Relaxed structures: Cmc21 Y3GaO6(110) on P3221 SiO2(10-10)

2 cells of Y3GaO6(110) on 3 of SiO2(10-10), with [001] along [0001]; the film is strained by +3.4% and −0.2% in the plane and −1.4% along its normal. The learned potential PET-MAD placed the film on the substrate, for up to three pairs of terminations. DFT then relaxed up to 6 Å on each side of the interface, with the rest of the substrate held and the rest of the film rigid, and the same atoms of each slab alone.

The interface (12 Ga, 162 O, 45 Si and 36 Y atoms), relaxed in r2SCAN+rVV10:
255
Lattice="0 5.3827 0 -14.622 0 0 0 0 56" pbc="T T F"
O -10.149 4.505 7.223
O -5.275 4.505 7.223
O -0.401 4.505 7.223
Si -9.779 3.753 8.474
Si -4.905 3.753 8.474
Si -0.031 3.753 8.474
O -10.487 2.419 9.017
O -5.613 2.419 9.017
O -0.739 2.419 9.017
O -13.547 4.196 9.57
O -8.673 4.196 9.57
O -3.799 4.196 9.57
O -12.494 1.178 10.161
O -7.62 1.178 10.161
O -2.746 1.178 10.161
Si -11.027 1.794 10.406
Si -6.153 1.794 10.406
Si -1.279 1.794 10.406
Si -13.462 5.38 10.682
Si -8.588 5.38 10.682
Si -3.714 5.38 10.682
O -10.067 0.599 10.913
O -5.193 0.599 10.913
O -0.319 0.599 10.913
O -11.06 2.972 11.509
O -6.186 2.972 11.509
O -1.312 2.972 11.509
O -12.926 4.76 12.066
O -8.052 4.76 12.066
O -3.178 4.76 12.066
Si -12.003 3.579 12.669
Si -7.129 3.579 12.669
Si -2.255 3.579 12.669
O -12.946 2.396 13.233
O -8.072 2.396 13.233
O -3.198 2.396 13.233
O -11.078 4.193 13.834
O -6.204 4.193 13.834
O -1.33 4.193 13.834
O -10.093 1.19 14.402
O -5.219 1.19 14.402
O -0.345 1.19 14.402
Si -13.49 1.794 14.628
Si -8.616 1.794 14.628
Si -3.742 1.794 14.628
Si -11.053 0 14.928
Si -6.179 0 14.928
Si -1.305 0 14.928
O -12.53 0.604 15.154
O -7.656 0.604 15.154
O -2.782 0.604 15.154
O -13.515 2.984 15.722
O -8.641 2.984 15.722
O -3.767 2.984 15.722
O -10.51 4.779 16.32
O -5.636 4.779 16.32
O -0.762 4.779 16.32
Si -14.449 3.588 16.888
Si -9.575 3.588 16.888
Si -4.701 3.588 16.888
O -10.51 2.398 17.457
O -5.636 2.398 17.457
O -0.762 2.398 17.457
O -13.515 4.193 18.055
O -8.641 4.193 18.055
O -3.767 4.193 18.055
O -12.53 1.19 18.623
O -7.656 1.19 18.623
O -2.782 1.19 18.623
Si -11.053 1.794 18.849
Si -6.179 1.794 18.849
Si -1.305 1.794 18.849
Si -13.49 0 19.149
Si -8.616 0 19.149
Si -3.742 0 19.149
O -10.093 0.604 19.375
O -5.219 0.604 19.375
O -0.345 0.604 19.375
O -11.078 2.984 19.943
O -6.204 2.984 19.943
O -1.33 2.984 19.943
O -12.947 4.779 20.541
O -8.073 4.779 20.541
O -3.199 4.779 20.541
Si -12.012 3.588 21.109
Si -7.138 3.588 21.109
Si -2.264 3.588 21.109
O -12.947 2.398 21.678
O -8.073 2.398 21.678
O -3.199 2.398 21.678
O -11.078 4.193 22.276
O -6.204 4.193 22.276
O -1.33 4.193 22.276
O -10.093 1.19 22.844
O -5.219 1.19 22.844
O -0.345 1.19 22.844
Si -13.49 1.794 23.07
Si -8.616 1.794 23.07
Si -3.742 1.794 23.07
Si -1.31 0.022 23.337
Si -11.03 5.373 23.388
Si -6.166 5.368 23.372
O -2.806 0.571 23.543
O -12.504 0.626 23.617
O -7.639 0.601 23.605
O -13.685 2.953 24.185
O -8.595 2.965 24.179
O -3.724 2.894 24.255
O -5.562 4.691 24.707
O -10.415 4.752 24.738
O -0.721 4.938 24.741
Si -14.525 3.7 25.347
Si -9.548 3.537 25.363
Si -4.484 3.725 25.403
O -10.499 2.35 25.887
O -1.101 2.927 26.161
O -3.422 4.628 26.228
O -13.472 4.209 26.446
O -5.195 2.718 26.489
O -8.577 4.029 26.57
O -13.866 1.433 26.683
O -6.619 0.394 26.833
O -11.503 0.233 27.127
Si -13.102 0.156 27.28
Si -10.548 1.543 27.319
Si -0.59 1.999 27.387
Si -5.693 1.533 27.491
Si -8.001 5.209 27.506
O -1.714 0.831 27.603
O -9.032 1.034 27.586
Si -3.025 5.303 27.635
O -4.359 0.76 28.101
O -11.115 2.43 28.473
O -13.609 0.053 28.81
O -6.408 2.143 28.776
O -0.21 2.815 28.753
O -2.98 4.179 28.831
O -7.543 4.7 29.013
Y -5.235 3.872 29.49
Y -12.294 3.782 29.579
O -10.46 4.862 29.828
Ga -1.561 3.513 29.924
Ga -8.946 3.982 30.201
O -1.869 1.856 30.502
O -8.979 2.244 30.61
Y -14.323 1.007 30.866
Y -7.076 1.206 30.904
O -12.449 2.286 31.132
O -4.992 2.452 31.056
O -5.328 5.108 31.189
O -1.353 4.674 31.316
O -12.772 4.999 31.432
Y -10.697 0.92 31.502
Y -3.407 0.913 31.596
O -8.432 4.979 31.709
O -0.032 2.152 32.796
O -7.176 2.273 32.829
Y -12.461 3.532 33.015
Y -5.172 3.566 32.999
O -10.505 2.34 33.3
O -3.24 2.322 33.28
O -10.771 5.006 33.4
O -3.437 4.988 33.397
Y -1.553 3.719 33.542
Y -8.882 3.781 33.589
O -14.182 4.783 34.179
O -6.791 4.819 34.205
Ga -14.309 1.228 34.364
Ga -6.997 1.248 34.368
O -12.786 2.15 34.937
O -5.475 2.15 34.937
Y -10.788 1.052 35.061
Y -3.477 1.052 35.061
O -8.309 2.038 35.422
O -0.998 2.038 35.422
O -9.137 4.716 35.89
O -1.826 4.716 35.89
Y -13.966 3.747 36.258
Y -6.655 3.747 36.258
O -11.977 4.872 36.387
O -4.666 4.872 36.387
Ga -10.453 3.939 36.973
Ga -3.142 3.939 36.973
O -10.61 2.119 37.118
O -3.299 2.119 37.118
Y -8.558 1.073 37.682
Y -1.247 1.073 37.682
O -13.938 2.282 37.884
O -6.627 2.282 37.884
O -14.27 4.989 38.064
O -6.959 4.989 38.064
Y -12.282 0.823 38.35
Y -4.971 0.823 38.35
O -10.202 4.918 38.539
O -2.891 4.918 38.539
O -8.888 2.224 39.581
O -1.577 2.224 39.581
Y -14.095 3.512 39.774
Y -6.784 3.512 39.774
O -12.114 2.299 40.058
O -4.803 2.299 40.058
O -12.443 4.969 40.238
O -5.132 4.969 40.238
Y -10.509 3.758 40.441
Y -3.198 3.758 40.441
O -8.423 4.801 41
O -1.112 4.801 41
Ga -8.624 1.239 41.145
Ga -1.313 1.239 41.145
O -14.413 2.15 41.737
O -7.102 2.15 41.737
Y -12.415 1.052 41.862
Y -5.104 1.052 41.862
O -9.936 2.038 42.223
O -2.625 2.038 42.223
O -10.764 4.716 42.691
O -3.453 4.716 42.691
Y -8.282 3.747 43.059
Y -0.971 3.747 43.059
O -13.605 4.872 43.188
O -6.294 4.872 43.188
Ga -12.081 3.939 43.774
Ga -4.77 3.939 43.774
O -12.247 2.12 43.925
O -4.936 2.12 43.925
Y -10.165 1.09 44.526
Y -2.854 1.09 44.526
O -8.26 2.294 44.674
O -0.949 2.294 44.674
O -8.545 5.001 44.91
O -1.234 5.001 44.91
Y -13.918 0.835 45.134
Y -6.607 0.835 45.134
O -11.84 4.955 45.298
O -4.529 4.955 45.298
O -10.415 2.291 46.404
O -3.104 2.291 46.404
O -13.746 2.39 46.723
O -6.435 2.39 46.723
Y -8.451 3.563 46.657
Y -1.14 3.563 46.657
Y -11.953 3.745 47.16
Y -4.642 3.745 47.16
O -13.962 5.006 47.268
O -6.651 5.006 47.268
O -10.132 4.905 47.739
O -2.821 4.905 47.739
Ga -10.243 1.313 48.074
Ga -2.932 1.313 48.074
Y -13.925 1.301 48.519
Y -6.614 1.301 48.519
O -8.621 2.078 48.524
O -1.31 2.078 48.524
O -11.844 1.964 48.776
O -4.533 1.964 48.776

The strained slab of Cmc21 Y3GaO6(110) alone (12 Ga, 72 O and 36 Y atoms), relaxed in r2SCAN+rVV10:
120
Lattice="0 5.3827 0 -14.622 0 0 0 0 33.6" pbc="T T F"
O -14.543 4.644 7.094
O -7.232 4.644 7.094
Y -12.462 3.972 7.344
Y -5.151 3.972 7.344
O -10.457 4.755 7.337
O -3.146 4.755 7.337
Ga -8.834 3.99 7.8
Ga -1.523 3.99 7.8
O -8.948 2.196 8.135
O -1.637 2.196 8.135
O -12.432 2.295 8.593
O -5.121 2.295 8.593
Y -14.431 1.037 8.715
Y -7.12 1.037 8.715
O -12.637 5.064 9.134
O -5.326 5.064 9.134
Y -10.624 0.856 9.209
Y -3.313 0.856 9.209
O -8.658 4.967 9.466
O -1.347 4.967 9.466
O -14.544 2.243 10.57
O -7.233 2.243 10.57
Y -12.47 3.515 10.729
Y -5.159 3.515 10.729
O -10.537 2.304 10.952
O -3.226 2.304 10.952
O -10.815 4.978 11.188
O -3.504 4.977 11.188
Y -8.91 3.768 11.346
Y -1.599 3.768 11.346
O -14.136 4.803 11.932
O -6.825 4.803 11.932
Ga -14.305 1.238 12.114
Ga -6.995 1.238 12.114
O -12.787 2.157 12.674
O -5.476 2.157 12.674
Y -10.789 1.059 12.798
Y -3.478 1.059 12.798
O -8.31 2.045 13.159
O -0.999 2.045 13.159
O -9.138 4.723 13.627
O -1.827 4.723 13.627
Y -13.967 3.754 13.995
Y -6.655 3.754 13.995
O -11.978 4.878 14.123
O -4.667 4.878 14.123
Ga -10.454 3.946 14.71
Ga -3.143 3.946 14.71
O -10.611 2.126 14.855
O -3.3 2.126 14.855
Y -8.559 1.08 15.419
Y -1.248 1.08 15.419
O -13.939 2.289 15.621
O -6.628 2.289 15.621
O -14.271 4.996 15.801
O -6.96 4.996 15.801
Y -12.283 0.83 16.087
Y -4.972 0.83 16.087
O -10.203 4.925 16.276
O -2.892 4.925 16.276
O -8.889 2.231 17.318
O -1.578 2.231 17.318
Y -14.096 3.519 17.511
Y -6.785 3.519 17.511
O -12.115 2.306 17.795
O -4.804 2.306 17.795
O -12.444 4.976 17.975
O -5.133 4.976 17.975
Y -10.51 3.765 18.178
Y -3.199 3.765 18.178
O -8.424 4.808 18.736
O -1.113 4.808 18.736
Ga -8.625 1.246 18.881
Ga -1.314 1.246 18.881
O -14.414 2.157 19.474
O -7.103 2.157 19.474
Y -12.416 1.059 19.599
Y -5.105 1.059 19.599
O -9.937 2.045 19.96
O -2.626 2.045 19.96
O -10.765 4.723 20.428
O -3.454 4.723 20.428
Y -8.283 3.754 20.796
Y -0.972 3.754 20.796
O -13.606 4.878 20.924
O -6.295 4.878 20.924
Ga -12.082 3.946 21.511
Ga -4.771 3.946 21.511
O -12.248 2.127 21.662
O -4.937 2.127 21.662
Y -10.166 1.097 22.263
Y -2.855 1.097 22.263
O -8.261 2.301 22.411
O -0.95 2.301 22.411
O -8.546 5.008 22.647
O -1.235 5.008 22.647
Y -13.919 0.842 22.871
Y -6.608 0.842 22.871
O -11.841 4.962 23.035
O -4.53 4.962 23.035
O -10.416 2.298 24.141
O -3.105 2.298 24.141
Y -8.452 3.57 24.394
Y -1.141 3.57 24.394
O -13.747 2.397 24.46
O -6.436 2.397 24.46
Y -11.954 3.752 24.897
Y -4.643 3.752 24.897
O -13.963 5.013 25.005
O -6.652 5.013 25.005
O -10.133 4.912 25.476
O -2.822 4.912 25.476
Ga -10.244 1.32 25.811
Ga -2.933 1.32 25.811
Y -13.926 1.308 26.256
Y -6.615 1.308 26.256
O -8.622 2.085 26.261
O -1.311 2.085 26.261
O -11.845 1.971 26.513
O -4.534 1.971 26.513

The interface (12 Ga, 162 O, 45 Si and 36 Y atoms), relaxed in r2SCAN+rVV10:
255
Lattice="0 5.3827 0 -14.622 0 0 0 0 53.76" pbc="T T F"
O -13.638 3.945 6.518
O -8.764 3.945 6.518
O -3.89 3.945 6.518
O -11.87 0.761 6.756
O -6.996 0.761 6.756
O -2.122 0.761 6.756
Si -13.154 5.165 7.307
Si -8.28 5.165 7.307
Si -3.406 5.165 7.307
Si -10.784 1.584 7.525
Si -5.91 1.584 7.525
Si -1.036 1.584 7.525
O -14.216 1.032 7.614
O -9.342 1.032 7.614
O -4.468 1.032 7.614
O -11.064 2.802 8.469
O -6.19 2.802 8.469
O -1.316 2.802 8.469
O -12.652 4.863 8.871
O -7.778 4.863 8.871
O -2.904 4.863 8.871
Si -11.986 3.586 9.567
Si -7.112 3.586 9.567
Si -2.238 3.586 9.567
O -12.996 2.469 10.142
O -8.122 2.469 10.142
O -3.248 2.469 10.142
O -11.05 4.16 10.753
O -6.176 4.16 10.753
O -1.302 4.16 10.753
O -10.09 1.18 11.276
O -5.216 1.18 11.276
O -0.342 1.18 11.276
Si -13.493 1.802 11.521
Si -8.619 1.802 11.521
Si -3.745 1.802 11.521
Si -11.053 0 11.822
Si -6.179 0 11.822
Si -1.305 0 11.822
O -12.53 0.604 12.048
O -7.656 0.604 12.048
O -2.782 0.604 12.048
O -13.515 2.984 12.616
O -8.641 2.984 12.616
O -3.767 2.984 12.616
O -10.51 4.779 13.214
O -5.636 4.779 13.214
O -0.762 4.779 13.214
Si -14.449 3.588 13.782
Si -9.575 3.588 13.782
Si -4.701 3.588 13.782
O -10.51 2.398 14.351
O -5.636 2.398 14.351
O -0.762 2.398 14.351
O -13.515 4.193 14.949
O -8.641 4.193 14.949
O -3.767 4.193 14.949
O -12.53 1.19 15.517
O -7.656 1.19 15.517
O -2.782 1.19 15.517
Si -11.053 1.794 15.743
Si -6.179 1.794 15.743
Si -1.305 1.794 15.743
Si -13.49 0 16.043
Si -8.616 0 16.043
Si -3.742 0 16.043
O -10.093 0.604 16.269
O -5.219 0.604 16.269
O -0.345 0.604 16.269
O -11.078 2.984 16.837
O -6.204 2.984 16.837
O -1.33 2.984 16.837
O -12.947 4.779 17.435
O -8.073 4.779 17.435
O -3.199 4.779 17.435
Si -12.012 3.588 18.003
Si -7.138 3.588 18.003
Si -2.264 3.588 18.003
O -12.947 2.398 18.572
O -8.073 2.398 18.572
O -3.199 2.398 18.572
O -11.078 4.193 19.17
O -6.204 4.193 19.17
O -1.33 4.193 19.17
O -10.093 1.19 19.738
O -5.219 1.19 19.738
O -0.345 1.19 19.738
Si -13.49 1.794 19.964
Si -8.616 1.794 19.964
Si -3.742 1.794 19.964
Si -11.053 0 20.264
Si -6.179 0 20.264
Si -1.305 0 20.264
O -12.53 0.604 20.49
O -7.656 0.604 20.49
O -2.782 0.604 20.49
O -13.515 2.984 21.058
O -8.641 2.984 21.058
O -3.767 2.984 21.058
O -5.642 4.75 21.666
O -10.514 4.758 21.651
O -0.83 4.751 21.656
Si -14.496 3.574 22.19
Si -4.698 3.558 22.219
Si -9.549 3.607 22.261
O -5.52 2.237 22.659
O -0.787 2.341 22.733
O -10.447 2.456 22.971
O -13.59 4.283 23.308
O -3.755 4.099 23.426
O -8.629 4.273 23.405
O -7.525 1.193 23.896
O -12.318 1.051 24.11
Si -6.031 1.734 24.099
O -2.642 0.974 24.171
Si -1.291 1.853 24.19
Si -10.935 1.844 24.391
Si -13.481 0.007 24.466
Si -8.472 0.047 24.526
Si -3.694 5.204 24.595
O -5.118 0.556 24.762
O -0.175 0.882 24.843
O -9.877 0.739 24.925
O -5.927 3.057 25.007
O -1.418 3.211 25.062
O -11.175 3.035 25.475
O -13.335 4.56 25.823
O -7.751 4.79 25.825
O -3.349 4.491 26.092
Si -6.833 3.482 26.283
Si -1.974 3.447 26.583
Si -12.263 3.574 26.572
O -7.71 2.302 26.821
O -2.019 2.039 27.343
O -13.045 2.363 27.285
O -5.835 4.179 27.383
O -1.253 4.486 27.54
O -11.857 4.623 27.739
Y -14.583 0.815 27.833
Ga -4.192 5.244 27.753
O -5.058 1.372 28.009
Y -7.302 0.54 28.062
O -9.127 4.888 28.383
Ga -10.678 0.31 28.762
O -10.69 2.074 29.07
O -3.581 4.331 29.208
Y -5.478 3.021 29.442
Y -12.597 3.219 29.523
O -14.609 2.061 29.593
O -7.392 1.926 29.732
O -14.294 4.814 29.694
Y -1.53 3.573 29.869
Y -9.016 3.401 30.048
O -6.861 4.606 29.963
O -11.12 4.718 30.328
O -4.97 2.03 31.344
O -12.449 2.029 31.383
Y -7.232 0.698 31.544
Y -14.491 0.813 31.456
O -1.84 2.046 31.721
O -1.64 4.722 31.841
O -9.17 1.959 31.865
O -8.871 4.672 31.964
Y -10.776 0.532 32.158
Y -3.419 0.618 32.235
O -12.89 4.871 32.737
O -5.432 4.87 32.71
Ga -5.354 3.048 32.861
Ga -12.655 3.065 32.9
O -14.178 2.152 33.456
O -6.867 2.152 33.456
Y -8.865 3.249 33.581
Y -1.554 3.249 33.581
O -11.344 2.264 33.942
O -4.033 2.264 33.942
O -10.515 4.968 34.41
O -3.204 4.968 34.41
Y -12.998 0.555 34.778
Y -5.687 0.555 34.778
O -7.675 4.812 34.907
O -0.364 4.812 34.907
Ga -9.199 0.362 35.493
Ga -1.888 0.362 35.493
O -9.042 2.182 35.638
O -1.731 2.182 35.638
Y -11.094 3.228 36.202
Y -3.783 3.228 36.202
O -13.025 2.019 36.404
O -5.714 2.019 36.404
O -12.693 4.696 36.584
O -5.382 4.696 36.584
Y -7.371 3.479 36.87
Y -0.06 3.479 36.87
O -9.451 4.766 37.059
O -2.14 4.766 37.059
O -10.764 2.077 38.101
O -3.453 2.077 38.101
Y -12.868 0.789 38.293
Y -5.557 0.789 38.293
O -7.538 2.002 38.578
O -0.227 2.002 38.578
O -14.52 4.715 38.758
O -7.209 4.715 38.758
Y -9.143 0.543 38.961
Y -1.832 0.543 38.961
O -11.229 4.883 39.52
O -3.918 4.883 39.52
Ga -11.028 3.062 39.665
Ga -3.717 3.062 39.665
O -12.55 2.152 40.257
O -5.239 2.152 40.257
Y -14.548 3.249 40.382
Y -7.237 3.249 40.382
O -9.716 2.264 40.743
O -2.405 2.264 40.743
O -8.888 4.968 41.211
O -1.577 4.968 41.211
Y -11.37 0.555 41.579
Y -4.059 0.555 41.579
O -13.358 4.812 41.707
O -6.048 4.812 41.707
Ga -7.572 0.362 42.294
Ga -0.261 0.362 42.294
O -7.405 2.181 42.445
O -0.094 2.181 42.445
Y -9.487 3.211 43.046
Y -2.176 3.211 43.046
O -11.392 2.007 43.194
O -4.081 2.007 43.194
O -11.107 4.683 43.43
O -3.796 4.683 43.43
Y -13.045 3.466 43.654
Y -5.734 3.466 43.654
O -7.812 4.729 43.818
O -0.501 4.729 43.818
O -9.237 2.01 44.924
O -1.926 2.01 44.924
Y -11.201 0.738 45.177
Y -3.89 0.738 45.177
O -13.217 1.911 45.243
O -5.906 1.911 45.243
Y -7.699 0.556 45.68
Y -0.388 0.556 45.68
O -13.002 4.678 45.788
O -5.691 4.678 45.788
O -9.52 4.779 46.259
O -2.209 4.779 46.259
Ga -9.409 2.988 46.594
Ga -2.098 2.988 46.594
O -11.031 2.223 47.044
O -3.72 2.223 47.044
Y -13.039 3 47.039
Y -5.728 3 47.039
O -7.808 2.337 47.296
O -0.497 2.337 47.296
